Relaxed point defects in SrSiC3 (P6/mmm)

Each is one defect in a periodic cell, named by the atoms that it adds and removes. Nearby atoms may have rearranged, and its site needn't be the most stable one. Unless it was free, the lattice is the bulk crystal's, which may come from another functional.

O in place of one C atom (C41OSi14Sr14), relaxed in r2SCAN:
70
Lattice="4.3051 0 -9.2994 2.1525 11.1849 0 8.6101 -7.4566 0" pbc="T T T"
C 10.039 -2.483 -9.268
C 11.479 0.004 -9.287
C 11.482 2.495 -9.264
C 9.318 3.73 -9.292
C 11.475 4.972 -9.28
C 9.33 -1.237 -9.228
C 10.038 0.001 -9.25
C 9.335 1.246 -9.224
C 5.712 2.486 -9.234
C 10.043 2.489 -9.247
C 12.203 3.731 -9.239
C 7.864 8.704 -9.231
C 12.204 -6.189 -9.1
C 14.357 2.469 -9.1
C 13.643 3.733 -9.102
C 4.982 1.34 -8.828
C 7.138 9.85 -8.826
Sr 10.747 -3.755 -6.781
Sr 12.909 0.023 -6.777
Sr 6.408 3.655 -6.786
Sr 10.729 3.744 -6.759
Sr 8.553 7.523 -6.781
Sr 4.454 0.004 -6.722
Sr 8.566 0.011 -6.75
Si 10.757 -6.201 -4.791
Si 4.309 9.97 -4.8
Si 8.623 -2.529 -4.685
Si 10.754 -1.241 -4.659
Si 4.269 4.959 -4.695
Si 8.563 4.968 -4.656
Si 6.402 6.198 -4.677
Si 8.575 -5.009 -4.568
Si 6.521 -1.258 -4.583
Si 6.522 1.279 -4.568
Si 10.777 1.285 -4.581
Si 4.296 2.494 -4.56
Si 8.631 2.505 -4.632
Si 6.443 8.688 -4.582
Sr 4.321 -0.003 -2.59
Sr 6.434 -3.725 -2.527
Sr 8.635 -0.011 -2.53
Sr 2.145 3.685 -2.542
Sr 6.441 3.742 -2.512
Sr 4.289 7.493 -2.545
Sr 10.766 3.738 -2.336
O 2.074 0.006 -1.312
C 2.984 0.004 -0.39
C 9.313 -3.72 -0.062
C 1.423 4.975 -0.054
C 2.857 7.447 -0.061
C 7.157 -4.965 -0.018
C 5.004 -3.723 -0.006
C 7.881 -3.723 -0.016
C 7.162 -2.48 -0.001
C 3.587 -1.241 -0.012
C 7.883 -1.24 -0.012
C 9.317 -1.244 -0.023
C 10.033 0.001 -0.02
C 3.59 1.245 -0.01
C 7.884 1.244 -0.001
C 9.318 1.245 -0.018
C 2.851 2.479 -0.016
C 3.574 3.728 -0.021
C 2.862 4.963 -0.034
C 5.733 4.971 0
C 3.578 6.212 -0.047
C 5.012 6.217 -0.026
C 7.881 6.218 -0.016
C 5.726 7.46 -0.021
C 5 8.708 -0.02
